Relaxed structures from a DFT study of a regular O atom near the interface of amorphous Al2O3 on amorphous In3GaZn2O8

They can include metastable forms and reference structures, such as a clean host or a free molecule. Learned potentials proposed many of the starting structures, and made any amorphous part.

A reaction's end (Al52Ga10HIn30O158Zn20, charge +1), relaxed in HSE06:
271
Lattice="11 0 0 0 11 0 0 0 26.1985" pbc="T T T"
O 0.304 10.134 0.202
O 7.519 9.514 0.254
In 8.241 3.533 0.388
In 2.552 3.838 0.583
O 5.534 7.219 0.592
Zn 6.856 0.254 0.816
Zn 3.549 0.437 0.754
O 9.221 5.211 0.96
Ga 5.713 5.327 1.006
O 5.974 3.225 1.149
In 3.483 7.544 1.077
O 1.337 7.808 1.114
In 9.379 9.212 1.054
In 0.046 6.149 1.232
O 3.848 5.276 1.415
Zn 0.037 2.491 1.562
O 3.253 9.763 1.732
O 9.176 2.313 1.772
O 3.277 2.112 1.914
Zn 1.317 9.76 1.953
O 1.029 4.074 2.133
O 9.416 7.575 2.344
O 5.858 0.211 2.486
O 0.832 0.884 2.573
Zn 8.451 5.78 2.646
O 8.849 10.591 2.615
O 6.517 5.69 2.69
In 5.327 2.201 2.802
O 3.949 7.356 3.134
Zn 4.051 5.2 3.411
Ga 10.335 0.18 3.499
Ga 2.322 1.616 3.47
O 0.579 6.633 3.49
In 4.259 9.566 3.548
Zn 8.876 2.7 3.615
O 0.225 9.512 3.647
O 9.421 4.524 3.944
O 7.136 2.054 4.044
Ga 10.178 7.809 4.029
In 0.654 4.625 4.101
O 4.629 3.533 4.241
Zn 2.332 7.203 4.25
O 6.115 9.023 4.194
In 7.264 10.778 4.218
O 3.507 0.445 4.282
In 6.312 6.968 4.415
O 10.04 1.435 4.811
O 1.681 2.768 4.758
O 2.608 5.359 4.827
O 8.471 7.099 4.889
O 2.845 8.83 5.2
Zn 1.075 9.486 5.454
O 6.739 5.032 5.561
O 8.8 10 5.558
In 6.214 2.877 5.697
O 10.783 7.977 5.836
In 8.84 5.127 5.886
O 6.321 0.534 6.039
O 4.905 6.946 5.973
Zn 4.273 0.449 6.06
In 3.085 3.866 6.148
O 0.026 4.734 6.137
Zn 0.43 2.705 6.285
O 4.402 2.319 6.625
In 9.754 0.397 6.712
In 8.813 8.235 6.766
Zn 0.341 6.452 7.019
O 0.667 10.547 6.996
Zn 5.646 5.663 7.13
In 3.777 8.227 7.051
O 7.67 3.482 7.252
O 10.099 2.245 7.596
O 9.355 6.293 7.599
O 4.283 10.205 7.572
O 1.898 2.891 7.682
H 7.17 4.182 7.728
O 7.071 8.581 7.746
O 1.699 7.655 7.832
O 4.147 4.617 7.992
In 6.451 10.625 7.974
Ga 0.83 9.303 8.324
O 8.485 0.203 8.419
In 3.97 2.468 8.665
O 6.628 5.595 8.793
O 6.098 1.643 8.921
In 8.189 2.268 8.877
O 10.117 8.96 8.926
O 4.301 7.803 9.087
In 0.365 2.899 9.224
Zn 8.618 5.455 9.239
In 6.538 7.768 9.604
O 9.378 3.748 9.843
Zn 2.242 7.394 9.807
O 1.881 9.507 9.821
In 4.024 9.924 9.826
O 3.381 0.927 9.898
In 4.718 5.25 9.979
O 6.115 9.853 10.023
O 10.96 1.03 10.109
In 9.322 10.826 10.335
O 1.804 3.694 10.436
O 8.478 7.026 10.443
Ga 10.111 7.855 10.444
Zn 1.65 0.339 10.631
O 4.593 3.247 10.619
O 0.515 6.752 10.644
O 8.075 1.47 10.938
Zn 5.968 1.648 10.872
O 3.167 6.266 11.082
O 5.937 6.427 11.232
Ga 3.019 2.793 11.592
O 9.874 9.32 11.627
In 1.393 5.255 11.921
In 9.123 2.895 12.047
O 3.735 9.471 11.995
Zn 7.757 6.384 12.216
O 2.114 1.313 12.255
In 4.49 7.42 12.34
O 10.814 3.904 12.51
O 5.402 1.173 12.629
O 7.926 4.507 12.7
O 6.207 8.508 12.825
Zn 5.525 10.281 12.786
O 2.926 4.087 12.874
O 10.059 1.302 13.305
Ga 9.916 8.84 13.412
Ga 0.883 1.406 13.595
O 8.662 7.485 13.603
In 2.47 9.374 13.659
O 0.633 8.313 13.793
O 3.388 7.472 14.026
O 0.869 5.615 14.055
Ga 5.946 1.899 14.219
Al 10.957 4.156 14.241
O 5.669 3.747 14.294
O 7.76 2.341 14.411
Al 7.457 4.141 14.354
Zn 3.856 4.374 14.44
O 1.391 10.912 14.539
In 7.127 8.532 14.655
O 6.375 10.514 14.691
O 0.959 2.814 14.768
O 9.411 9.873 14.876
Al 0.75 7.033 15.007
In 9.189 1.024 15.242
O 9.475 4.404 15.197
O 7.265 5.611 15.42
O 3.089 9.347 15.724
O 4.056 5.737 15.919
O 10.206 7.218 15.909
Al 3.646 7.6 15.871
O 5.274 1.543 15.963
Al 8.95 5.95 15.998
O 5.626 7.651 15.969
Al 6.169 0.049 16.341
O 3.03 3.499 16.292
O 1.935 6.854 16.253
Al 1.849 10.492 16.255
Al 5.755 5.833 16.444
Al 9.771 8.922 16.371
Al 1.241 2.61 16.548
O 10.401 2.035 16.714
Al 2.391 5.164 16.712
O 8.075 8.432 16.659
O 7.856 0.382 16.813
O 2.078 1.105 16.87
O 0.308 9.699 16.927
Al 4.556 2.843 16.973
O 0.665 4.312 17.011
Al 9.777 3.604 17.322
O 5.723 4.167 17.272
O 5.507 9.822 17.409
Al 6.526 8.248 17.521
O 8.89 5.187 17.602
O 8.044 2.896 17.795
O 3.858 7.735 17.874
O 6.604 6.4 17.996
Al 7.263 4.454 18.136
O 2.597 10.241 18.219
Al 7.917 1.25 18.346
Al 4.087 9.389 18.347
O 4.192 2.011 18.459
O 2.545 5.294 18.46
Al 2.537 1.114 18.706
O 1.429 2.577 18.747
Al 0.841 9.623 18.663
Al 2.692 6.959 18.947
O 10.21 3.514 19.146
Al 1.089 4.377 19.071
O 6.463 0.634 19.164
O 1.318 8.008 19.167
O 10.142 9.112 19.247
O 6.804 8.55 19.268
O 9.323 0.903 19.36
O 0.788 0.224 19.523
Al 10.877 1.868 19.486
O 0.042 5.773 19.453
Al 7.2 6.821 19.711
O 7.477 4.754 19.888
Al 9.424 5.062 19.912
Al 10.649 7.458 19.902
Al 5.051 1.561 19.97
O 8.914 6.83 20.016
O 4.517 9.388 20.138
Al 9.458 10.37 20.243
Al 6.359 10.019 20.289
O 3.323 0.897 20.41
O 3.422 6.805 20.543
O 1.834 4.325 20.878
O 5.918 6.424 20.889
O 5.867 2.868 20.968
O 7.954 10.242 21.062
O 0.435 1.926 21.228
Al 6.106 4.67 21.319
Al 4.81 7.8 21.288
Al 0.938 0.217 21.416
O 5.546 0.396 21.386
O 2.047 9.85 21.543
Al 3.767 10.494 21.482
O 9.787 4.681 21.617
Al 2.918 5.522 21.628
O 0.114 7.469 21.619
O 10.397 10.435 21.709
O 6.143 8.832 21.969
Al 1.349 3.118 22.058
O 4.336 4.612 22.218
Al 6.466 1.718 22.285
Al 1.667 8.18 22.373
Al 0.076 5.787 22.499
O 3.598 8.315 22.564
O 8.127 2.306 22.666
Al 7.531 9.614 22.651
O 7.148 4.871 22.83
O 1.856 6.334 22.775
Al 8.767 4.078 22.929
O 2.729 2.441 22.998
O 0.596 4.067 23.283
O 3.943 10.945 23.293
O 0.965 0.452 23.417
Al 10.428 10.048 23.406
Al 4.112 3.418 23.5
O 8.954 8.945 23.474
O 7.012 0.127 23.569
O 5.547 2.391 23.689
O 9.843 5.932 23.79
O 0.71 8.847 23.848
Al 2.602 0.883 23.854
O 4.994 6.5 24.082
Al 8.467 1.503 24.238
Al 6.527 5.795 24.225
Al 4.122 7.963 24.19
Al 5.38 10.857 24.334
Al 9.237 7.42 24.408
O 9.786 0.358 24.547
O 9.281 3.398 24.572
O 7.539 7.144 24.837
O 5.366 9.151 24.795
Al 0.007 3.913 24.905
Al 0.474 0.669 25.323
O 3.984 3.429 25.286
O 2.8 8.119 25.329
O 2.289 0.675 25.533
Al 5.657 2.622 25.591
O 6.549 4.64 25.574
Al 1.002 8.489 25.599
O 7.427 1.817 25.657
O 5.152 0.796 25.835
O 0.388 2.39 25.818
O 10.242 7.816 25.81
Al 6.518 8.247 25.793
O 0.993 5.014 25.876

A reaction's end (Al52Ga10HIn30O158Zn20, charge +1), relaxed in HSE06:
271
Lattice="11 0 0 0 11 0 0 0 26.1985" pbc="T T T"
O 0.303 10.119 0.21
O 7.515 9.505 0.258
In 8.232 3.521 0.409
In 2.552 3.839 0.594
O 5.527 7.212 0.588
Zn 6.846 0.242 0.823
Zn 3.55 0.432 0.767
O 9.217 5.195 0.986
Ga 5.717 5.324 1.01
In 3.481 7.537 1.089
O 1.333 7.79 1.122
In 9.369 9.184 1.072
O 5.973 3.217 1.155
In 0.044 6.133 1.257
O 3.85 5.275 1.416
Zn 0.033 2.513 1.573
O 3.248 9.754 1.74
O 9.177 2.308 1.793
O 3.273 2.118 1.915
Zn 1.315 9.738 1.96
O 1.02 4.098 2.152
O 9.419 7.554 2.37
O 5.83 0.207 2.482
O 0.83 0.89 2.558
O 8.841 10.58 2.61
O 6.517 5.684 2.691
Zn 8.455 5.752 2.686
In 5.327 2.203 2.82
O 3.949 7.353 3.147
Zn 4.074 5.212 3.411
Ga 10.335 0.183 3.471
Ga 2.313 1.614 3.462
O 0.585 6.644 3.528
Zn 8.874 2.699 3.639
O 0.219 9.515 3.649
In 4.27 9.566 3.551
O 7.13 2.035 4.032
O 9.417 4.518 3.993
In 0.647 4.639 4.131
Ga 10.167 7.798 4.068
O 6.138 9.006 4.141
In 7.265 10.768 4.207
O 3.487 0.441 4.284
O 4.632 3.541 4.252
Zn 2.34 7.214 4.273
In 6.339 6.968 4.434
O 10.036 1.416 4.796
O 1.686 2.772 4.754
O 2.632 5.375 4.842
O 8.491 7.088 4.933
O 2.867 8.84 5.223
Zn 1.091 9.501 5.441
O 6.694 5.087 5.553
O 8.77 9.984 5.588
In 6.285 2.878 5.728
O 10.798 8.008 5.867
O 6.288 0.483 6.006
In 8.81 5.03 5.976
Zn 4.265 0.473 6.051
In 3.131 3.85 6.1
O 4.993 7.061 6.065
O 0.053 4.733 6.172
Zn 0.487 2.716 6.307
O 4.449 2.341 6.626
In 9.768 0.4 6.682
In 8.795 8.226 6.79
Zn 0.356 6.469 7.008
O 0.693 10.566 6.986
O 7.817 3.396 7.052
Zn 5.641 5.652 7.117
In 3.787 8.281 7.099
O 10.226 2.19 7.629
O 9.38 6.315 7.616
O 4.274 10.269 7.614
O 1.98 2.913 7.683
O 1.723 7.679 7.858
O 7.101 8.611 7.886
O 4.171 4.679 8.017
In 6.459 10.684 7.96
H 6.971 4.426 8.22
Ga 0.839 9.326 8.311
O 8.492 0.243 8.386
In 4 2.488 8.658
In 8.227 2.344 8.761
O 6.765 5.214 8.775
O 6.113 1.696 8.873
O 10.128 9.006 8.936
In 0.435 2.901 9.228
O 4.344 7.905 9.156
Zn 8.752 5.491 9.271
O 9.454 3.763 9.815
Zn 2.229 7.447 9.832
In 6.544 8.001 9.787
O 1.87 9.542 9.832
In 4.003 10.012 9.841
O 3.345 1 9.938
In 4.664 5.237 9.997
O 6.106 10.044 10.097
O 10.963 1.087 10.194
In 9.329 10.873 10.293
O 1.865 3.712 10.431
O 8.47 7.072 10.429
Ga 10.119 7.904 10.451
O 4.63 3.25 10.623
Zn 1.629 0.343 10.681
O 0.503 6.774 10.653
Zn 6.036 1.652 10.839
O 8.09 1.521 10.867
O 3.157 6.3 11.088
O 5.944 6.443 11.111
Ga 3.056 2.761 11.584
O 9.855 9.366 11.621
In 1.413 5.253 11.913
In 9.159 2.909 11.976
O 3.746 9.494 12.005
Zn 7.793 6.372 12.189
O 2.134 1.309 12.293
In 4.493 7.438 12.312
O 10.839 3.912 12.473
O 5.428 1.194 12.607
O 7.923 4.503 12.639
O 6.247 8.489 12.725
Zn 5.55 10.294 12.765
O 2.958 4.083 12.853
O 10.054 1.329 13.297
Ga 9.923 8.868 13.401
Ga 0.877 1.408 13.603
O 8.676 7.497 13.571
In 2.478 9.388 13.667
O 0.64 8.318 13.773
O 0.884 5.615 14.04
O 3.42 7.484 14.016
Ga 5.931 1.968 14.182
Al 10.953 4.163 14.203
O 5.689 3.807 14.268
Al 7.509 4.165 14.323
O 7.747 2.355 14.406
Zn 3.862 4.405 14.426
O 1.374 10.911 14.549
In 7.113 8.483 14.62
O 6.351 10.441 14.664
O 0.949 2.83 14.759
O 9.421 9.887 14.868
Al 0.748 7.035 14.988
O 9.434 4.445 15.072
In 9.172 1.037 15.224
O 7.264 5.647 15.382
O 3.076 9.343 15.727
O 5.261 1.54 15.912
O 4.053 5.736 15.922
O 10.204 7.219 15.888
Al 3.645 7.598 15.871
Al 8.954 5.945 15.965
O 5.62 7.649 15.957
O 1.932 6.848 16.235
Al 6.151 0.035 16.292
O 3.022 3.498 16.288
Al 1.836 10.49 16.265
Al 5.762 5.825 16.423
Al 9.765 8.923 16.356
Al 1.229 2.614 16.535
O 8.071 8.433 16.639
O 10.385 2.043 16.697
Al 2.383 5.161 16.711
O 7.828 0.387 16.786
O 2.058 1.108 16.873
O 0.298 9.694 16.934
Al 4.554 2.833 16.953
O 0.648 4.305 17.019
O 5.733 4.153 17.243
Al 9.772 3.574 17.384
O 5.499 9.824 17.392
Al 6.526 8.251 17.506
O 8.885 5.154 17.551
O 8.04 2.877 17.824
O 3.853 7.734 17.87
O 6.607 6.391 17.98
Al 7.261 4.443 18.128
O 2.591 10.239 18.215
Al 7.906 1.222 18.34
Al 4.086 9.39 18.344
O 4.2 2 18.443
O 2.537 5.292 18.459
Al 2.535 1.114 18.706
Al 0.835 9.615 18.672
O 1.421 2.571 18.765
Al 2.695 6.956 18.95
Al 1.091 4.371 19.085
O 6.46 0.612 19.169
O 10.2 3.499 19.179
O 1.315 7.997 19.166
O 6.8 8.543 19.255
O 10.142 9.1 19.26
O 9.322 0.883 19.35
O 0.785 0.213 19.538
Al 10.877 1.851 19.509
O 0.03 5.758 19.458
Al 7.195 6.813 19.7
O 7.48 4.751 19.879
Al 9.417 5.053 19.945
Al 10.647 7.446 19.907
Al 5.055 1.551 19.965
O 8.908 6.821 20.016
O 4.513 9.381 20.136
Al 6.357 10.006 20.292
Al 9.457 10.358 20.252
O 3.329 0.892 20.4
O 3.419 6.796 20.547
O 1.83 4.318 20.887
O 5.913 6.414 20.88
O 5.87 2.859 20.965
O 7.951 10.23 21.065
O 0.431 1.916 21.246
Al 6.1 4.662 21.322
Al 4.807 7.791 21.293
Al 0.932 0.206 21.436
O 5.543 0.388 21.389
O 2.048 9.843 21.547
Al 3.766 10.492 21.482
O 9.783 4.673 21.64
Al 2.916 5.516 21.637
O 0.116 7.455 21.622
O 10.39 10.425 21.721
O 6.143 8.821 21.964
Al 1.348 3.11 22.07
O 4.333 4.6 22.218
Al 6.462 1.708 22.289
Al 1.665 8.173 22.382
Al 0.077 5.781 22.52
O 3.596 8.305 22.568
O 8.124 2.295 22.674
Al 7.526 9.605 22.656
O 7.144 4.863 22.831
O 1.857 6.327 22.787
Al 8.758 4.062 22.943
O 2.727 2.43 23.004
O 0.598 4.06 23.295
O 3.939 10.938 23.295
O 0.964 0.438 23.425
Al 10.423 10.039 23.42
Al 4.11 3.41 23.506
O 8.948 8.936 23.481
O 7.007 0.117 23.572
O 5.546 2.385 23.692
O 9.847 5.929 23.808
Al 2.599 0.874 23.865
O 0.703 8.834 23.856
O 4.99 6.489 24.075
Al 8.466 1.495 24.25
Al 6.523 5.786 24.229
Al 4.117 7.951 24.196
Al 5.375 10.848 24.338
Al 9.232 7.414 24.42
O 9.784 0.35 24.557
O 9.276 3.39 24.582
O 7.534 7.135 24.841
O 5.364 9.141 24.793
Al 0.002 3.906 24.917
Al 0.472 0.659 25.342
O 3.982 3.424 25.29
O 2.796 8.11 25.337
O 2.287 0.668 25.544
Al 5.653 2.615 25.598
O 6.547 4.631 25.576
Al 0.997 8.476 25.609
O 7.424 1.808 25.666
O 5.146 0.789 25.835
O 0.382 2.383 25.828
O 10.234 7.808 25.823
Al 6.514 8.24 25.796
O 0.99 5.004 25.888
